Relaxed structures from a DFT study of the surface groups on fluorinated anatase TiO2(101), with 5.2 terminal F and 5.2 bridging F per nm²

They can include metastable forms, forms that only their symmetry keeps from distorting, and reference structures, such as a clean host or a free molecule. Many lattices were held, and may come from another functional. Learned potentials proposed many of the starting structures, and made any amorphous part.

A slab (24 F, 84 O and 48 Ti atoms), relaxed in r2SCAN+rVV10 with the first 42 atoms held:
156
Lattice="11.3252 0 0 0 10.2475 0 0 0 25" pbc="T T F"
F 3.767 3.546 4.752
F 7.538 3.544 4.752
F 11.314 3.545 4.75
F 1.879 8.669 4.752
F 5.65 8.667 4.751
F 9.429 8.669 4.751
F 3.764 1.224 5.839
F 7.542 1.224 5.84
F 11.317 1.224 5.839
F 1.877 6.347 5.839
F 5.652 6.347 5.839
F 9.429 6.348 5.839
Ti 3.766 3.128 6.447
Ti 7.542 3.128 6.447
Ti 11.317 3.127 6.445
Ti 1.878 8.25 6.448
Ti 5.652 8.25 6.447
Ti 9.428 8.251 6.446
O 1.878 3.411 6.729
O 5.653 3.412 6.731
O 9.428 3.411 6.73
O 3.765 8.535 6.732
O 7.541 8.535 6.73
O 11.316 8.536 6.73
O 3.765 4.921 7.245
O 7.541 4.921 7.244
O 11.316 4.92 7.244
O 1.878 10.044 7.245
O 5.653 10.044 7.243
O 9.428 10.045 7.244
Ti 3.766 0.142 7.474
Ti 7.541 0.141 7.474
Ti 11.317 0.142 7.474
Ti 1.879 5.265 7.475
Ti 5.654 5.265 7.475
Ti 9.43 5.266 7.475
O 3.767 1.957 8.152
O 7.542 1.957 8.153
O 11.316 1.958 8.153
O 1.879 7.081 8.152
O 5.655 7.081 8.153
O 9.43 7.081 8.153
O 1.878 4.925 9.318
O 5.654 4.925 9.318
O 9.429 4.925 9.317
O 3.767 10.049 9.317
O 7.541 10.048 9.317
O 11.316 10.049 9.317
Ti 3.767 1.676 10.014
Ti 7.543 1.676 10.014
Ti 11.317 1.676 10.014
Ti 1.88 6.8 10.015
Ti 5.655 6.8 10.015
Ti 9.43 6.8 10.015
O 1.88 2.019 10.219
O 5.655 2.019 10.219
O 9.43 2.019 10.219
O 3.767 7.143 10.218
O 7.542 7.143 10.219
O 11.317 7.143 10.219
O 3.767 3.509 10.774
O 7.542 3.509 10.773
O 11.317 3.509 10.774
O 1.88 8.633 10.773
O 5.655 8.632 10.774
O 9.43 8.633 10.774
Ti 1.881 3.854 10.972
Ti 5.656 3.855 10.972
Ti 9.431 3.854 10.972
Ti 3.767 8.979 10.971
Ti 7.542 8.978 10.971
Ti 11.317 8.979 10.972
O 3.767 0.588 11.656
O 7.543 0.588 11.656
O 11.317 0.588 11.657
O 1.88 5.712 11.657
O 5.654 5.712 11.657
O 9.43 5.712 11.657
O 1.88 3.555 12.845
O 5.655 3.555 12.845
O 9.431 3.555 12.845
O 3.767 8.679 12.845
O 7.543 8.679 12.845
O 11.318 8.679 12.845
Ti 3.768 0.286 13.525
Ti 7.543 0.286 13.524
Ti 11.318 0.287 13.524
Ti 1.88 5.41 13.525
Ti 5.655 5.41 13.524
Ti 9.43 5.41 13.525
O 1.88 0.634 13.728
O 5.655 0.634 13.727
O 9.43 0.634 13.727
O 3.767 5.758 13.728
O 7.542 5.758 13.727
O 11.317 5.758 13.727
O 3.768 2.121 14.288
O 7.543 2.121 14.287
O 11.318 2.122 14.287
O 1.88 7.245 14.287
O 5.655 7.245 14.287
O 9.43 7.245 14.288
Ti 1.88 2.459 14.499
Ti 5.655 2.459 14.499
Ti 9.43 2.459 14.499
Ti 3.767 7.583 14.499
Ti 7.542 7.583 14.498
Ti 11.317 7.583 14.499
O 1.881 4.346 15.18
O 5.656 4.346 15.18
O 9.432 4.346 15.18
O 3.769 9.47 15.18
O 7.544 9.47 15.18
O 11.319 9.47 15.18
O 1.881 2.19 16.36
O 5.656 2.19 16.36
O 9.431 2.19 16.36
O 3.768 7.314 16.36
O 7.544 7.314 16.36
O 11.319 7.313 16.36
Ti 1.88 4.033 17.011
Ti 5.656 4.033 17.011
Ti 9.43 4.033 17.011
Ti 3.768 9.157 17.011
Ti 7.543 9.157 17.011
Ti 11.318 9.157 17.011
O 3.768 4.364 17.264
O 7.543 4.364 17.265
O 11.318 4.364 17.265
O 1.88 9.488 17.264
O 5.655 9.488 17.265
O 9.431 9.488 17.264
O 3.768 0.754 17.781
O 7.543 0.754 17.782
O 11.318 0.753 17.781
O 1.881 5.878 17.781
O 5.656 5.877 17.781
O 9.431 5.878 17.781
Ti 1.88 1.034 18.078
Ti 5.655 1.033 18.079
Ti 9.43 1.033 18.078
Ti 3.768 6.157 18.078
Ti 7.543 6.157 18.079
Ti 11.318 6.157 18.079
F 1.883 2.938 18.657
F 5.658 2.938 18.657
F 9.433 2.938 18.657
F 3.768 8.061 18.658
F 7.544 8.061 18.658
F 11.319 8.061 18.657
F 1.881 0.615 19.772
F 5.657 0.614 19.772
F 9.431 0.614 19.771
F 3.768 5.738 19.771
F 7.543 5.738 19.772
F 11.32 5.738 19.772

A slab (24 F, 84 O and 48 Ti atoms), relaxed in rev-vdW-DF2 with the first 42 atoms held:
156
Lattice="11.3252 0 0 0 10.2475 0 0 0 25" pbc="T T F"
F 3.767 3.546 4.752
F 7.538 3.544 4.752
F 11.314 3.545 4.75
F 1.879 8.669 4.752
F 5.65 8.667 4.751
F 9.429 8.669 4.751
F 3.764 1.224 5.839
F 7.542 1.224 5.84
F 11.317 1.224 5.839
F 1.877 6.347 5.839
F 5.652 6.347 5.839
F 9.429 6.348 5.839
Ti 3.766 3.128 6.447
Ti 7.542 3.128 6.447
Ti 11.317 3.127 6.445
Ti 1.878 8.25 6.448
Ti 5.652 8.25 6.447
Ti 9.428 8.251 6.446
O 1.878 3.411 6.729
O 5.653 3.412 6.731
O 9.428 3.411 6.73
O 3.765 8.535 6.732
O 7.541 8.535 6.73
O 11.316 8.536 6.73
O 3.765 4.921 7.245
O 7.541 4.921 7.244
O 11.316 4.92 7.244
O 1.878 10.044 7.245
O 5.653 10.044 7.243
O 9.428 10.045 7.244
Ti 3.766 0.142 7.474
Ti 7.541 0.141 7.474
Ti 11.317 0.142 7.474
Ti 1.879 5.265 7.475
Ti 5.654 5.265 7.475
Ti 9.43 5.266 7.475
O 3.767 1.957 8.152
O 7.542 1.957 8.153
O 11.316 1.958 8.153
O 1.879 7.081 8.152
O 5.655 7.081 8.153
O 9.43 7.081 8.153
O 1.878 4.919 9.331
O 5.653 4.919 9.331
O 9.429 4.919 9.331
O 3.766 10.043 9.33
O 7.541 10.042 9.33
O 11.316 10.043 9.331
Ti 3.767 1.669 10.023
Ti 7.542 1.668 10.023
Ti 11.317 1.669 10.023
Ti 1.879 6.792 10.024
Ti 5.654 6.792 10.024
Ti 9.429 6.792 10.024
O 1.879 2.014 10.23
O 5.654 2.013 10.23
O 9.429 2.014 10.23
O 3.767 7.138 10.23
O 7.542 7.137 10.23
O 11.317 7.138 10.23
O 3.767 3.51 10.803
O 7.542 3.51 10.805
O 11.317 3.511 10.803
O 1.879 8.634 10.804
O 5.654 8.634 10.804
O 9.43 8.634 10.804
Ti 1.88 3.856 11.007
Ti 5.655 3.856 11.008
Ti 9.429 3.856 11.008
Ti 3.767 8.98 11.007
Ti 7.542 8.98 11.007
Ti 11.317 8.98 11.007
O 3.767 0.593 11.688
O 7.541 0.592 11.688
O 11.316 0.593 11.688
O 1.879 5.717 11.688
O 5.654 5.717 11.688
O 9.429 5.716 11.688
O 1.88 3.548 12.889
O 5.655 3.549 12.889
O 9.427 3.549 12.889
O 3.767 8.672 12.889
O 7.542 8.672 12.889
O 11.316 8.672 12.889
Ti 3.767 0.281 13.562
Ti 7.543 0.281 13.562
Ti 11.317 0.281 13.562
Ti 1.88 5.404 13.563
Ti 5.655 5.404 13.563
Ti 9.429 5.404 13.563
O 1.88 0.627 13.775
O 5.655 0.628 13.774
O 9.43 0.628 13.775
O 3.768 5.751 13.775
O 7.542 5.752 13.775
O 11.317 5.751 13.775
O 3.767 2.123 14.35
O 7.542 2.124 14.349
O 1.88 7.247 14.35
O 5.655 7.247 14.35
O 9.43 7.247 14.35
O 11.317 2.124 14.35
Ti 1.88 2.459 14.569
Ti 5.655 2.459 14.569
Ti 9.429 2.459 14.569
Ti 3.767 7.583 14.569
Ti 7.542 7.583 14.569
Ti 11.317 7.583 14.569
O 1.88 4.351 15.243
O 5.655 4.35 15.243
O 9.429 4.351 15.243
O 3.767 9.474 15.243
O 7.543 9.475 15.243
O 11.317 9.474 15.243
O 1.879 2.185 16.436
O 5.654 2.185 16.436
O 9.43 2.185 16.436
O 3.767 7.309 16.436
O 7.543 7.309 16.436
O 11.318 7.309 16.436
Ti 1.88 4.029 17.079
Ti 5.655 4.029 17.079
Ti 9.43 4.029 17.079
Ti 3.767 9.152 17.079
Ti 7.543 9.153 17.079
Ti 11.317 9.152 17.079
O 3.767 4.365 17.34
O 7.542 4.365 17.34
O 11.317 4.365 17.34
O 1.88 9.488 17.34
O 5.655 9.489 17.34
O 9.43 9.489 17.34
O 3.767 0.76 17.877
O 7.542 0.761 17.877
O 11.317 0.761 17.876
O 1.88 5.884 17.877
O 5.655 5.884 17.876
O 9.43 5.884 17.877
Ti 1.879 1.03 18.19
Ti 5.655 1.03 18.19
Ti 9.43 1.03 18.191
Ti 3.767 6.154 18.191
Ti 7.542 6.154 18.19
Ti 11.317 6.154 18.19
F 1.88 2.938 18.758
F 5.655 2.939 18.758
F 9.431 2.938 18.758
F 3.768 8.062 18.758
F 7.543 8.062 18.758
F 11.318 8.062 18.758
F 1.879 0.582 19.888
F 5.654 0.582 19.888
F 9.431 0.582 19.888
F 3.768 5.706 19.888
F 7.542 5.706 19.887
F 11.317 5.706 19.888

A slab (24 F, 84 O and 48 Ti atoms), relaxed in PBEsol with the first 42 atoms held:
156
Lattice="11.3252 0 0 0 10.2475 0 0 0 25" pbc="T T F"
F 3.767 3.546 4.752
F 7.538 3.544 4.752
F 11.314 3.545 4.75
F 1.879 8.669 4.752
F 5.65 8.667 4.751
F 9.429 8.669 4.751
F 3.764 1.224 5.839
F 7.542 1.224 5.84
F 11.317 1.224 5.839
F 1.877 6.347 5.839
F 5.652 6.347 5.839
F 9.429 6.348 5.839
Ti 3.766 3.128 6.447
Ti 7.542 3.128 6.447
Ti 11.317 3.127 6.445
Ti 1.878 8.25 6.448
Ti 5.652 8.25 6.447
Ti 9.428 8.251 6.446
O 1.878 3.411 6.729
O 5.653 3.412 6.731
O 9.428 3.411 6.73
O 3.765 8.535 6.732
O 7.541 8.535 6.73
O 11.316 8.536 6.73
O 3.765 4.921 7.245
O 7.541 4.921 7.244
O 11.316 4.92 7.244
O 1.878 10.044 7.245
O 5.653 10.044 7.243
O 9.428 10.045 7.244
Ti 3.766 0.142 7.474
Ti 7.541 0.141 7.474
Ti 11.317 0.142 7.474
Ti 1.879 5.265 7.475
Ti 5.654 5.265 7.475
Ti 9.43 5.266 7.475
O 3.767 1.957 8.152
O 7.542 1.957 8.153
O 11.316 1.958 8.153
O 1.879 7.081 8.152
O 5.655 7.081 8.153
O 9.43 7.081 8.153
O 1.878 4.927 9.316
O 5.655 4.927 9.316
O 9.429 4.927 9.316
O 3.767 10.051 9.316
O 7.54 10.051 9.316
O 11.317 10.051 9.316
Ti 3.767 1.677 10.012
Ti 7.542 1.677 10.012
Ti 11.317 1.677 10.012
Ti 1.879 6.801 10.013
Ti 5.654 6.801 10.013
Ti 9.429 6.801 10.013
O 1.879 2.019 10.218
O 5.654 2.019 10.219
O 9.429 2.019 10.219
O 3.766 7.143 10.219
O 7.541 7.143 10.218
O 11.316 7.143 10.219
O 3.767 3.51 10.767
O 7.542 3.51 10.768
O 11.317 3.51 10.767
O 1.879 8.634 10.768
O 5.654 8.634 10.768
O 9.429 8.634 10.768
Ti 1.879 3.854 10.97
Ti 5.654 3.854 10.969
Ti 9.429 3.854 10.969
Ti 3.766 8.978 10.969
Ti 7.541 8.978 10.969
Ti 11.317 8.978 10.969
O 3.768 0.587 11.654
O 7.541 0.587 11.654
O 11.317 0.587 11.654
O 1.881 5.711 11.654
O 5.653 5.711 11.654
O 9.428 5.711 11.654
O 1.88 3.557 12.841
O 5.655 3.557 12.841
O 9.429 3.556 12.841
O 3.767 8.681 12.841
O 7.542 8.68 12.841
O 11.32 8.68 12.841
Ti 3.767 0.287 13.52
Ti 7.542 0.287 13.52
Ti 11.318 0.287 13.52
Ti 1.879 5.411 13.52
Ti 5.654 5.411 13.52
Ti 9.43 5.411 13.521
O 1.88 0.633 13.728
O 5.654 0.634 13.726
O 9.43 0.633 13.727
O 3.767 5.758 13.725
O 7.542 5.757 13.726
O 11.317 5.757 13.727
O 3.767 2.122 14.28
O 7.542 2.122 14.28
O 11.317 2.122 14.281
O 1.88 7.246 14.279
O 5.654 7.246 14.279
O 9.43 7.246 14.28
Ti 1.879 2.458 14.494
Ti 5.654 2.458 14.494
Ti 9.429 2.458 14.494
Ti 3.767 7.582 14.494
Ti 7.542 7.582 14.494
Ti 11.317 7.582 14.494
O 1.878 4.344 15.175
O 5.655 4.344 15.175
O 9.43 4.344 15.175
O 3.767 9.468 15.175
O 7.542 9.468 15.175
O 11.318 9.468 15.175
O 1.879 2.19 16.353
O 5.655 2.19 16.353
O 9.431 2.191 16.353
O 3.769 7.314 16.353
O 7.545 7.314 16.353
O 11.318 7.314 16.353
Ti 1.879 4.033 17.006
Ti 5.655 4.033 17.006
Ti 9.43 4.033 17.006
Ti 3.768 9.157 17.006
Ti 7.543 9.157 17.006
Ti 11.318 9.157 17.006
O 3.767 4.364 17.26
O 7.542 4.364 17.259
O 11.317 4.364 17.261
O 1.88 9.488 17.26
O 5.655 9.488 17.26
O 9.43 9.488 17.26
O 3.767 0.754 17.771
O 7.542 0.754 17.771
O 11.317 0.754 17.77
O 1.88 5.877 17.77
O 5.655 5.877 17.77
O 9.43 5.877 17.771
Ti 1.88 1.031 18.065
Ti 5.655 1.031 18.065
Ti 9.43 1.031 18.065
Ti 3.767 6.155 18.065
Ti 7.542 6.155 18.065
Ti 11.317 6.155 18.065
F 1.879 2.938 18.648
F 5.655 2.938 18.648
F 9.431 2.938 18.648
F 3.768 8.062 18.648
F 7.543 8.062 18.648
F 11.318 8.062 18.648
F 1.879 0.631 19.763
F 5.656 0.632 19.764
F 9.43 0.632 19.763
F 3.769 5.756 19.763
F 7.541 5.755 19.764
F 11.319 5.755 19.763
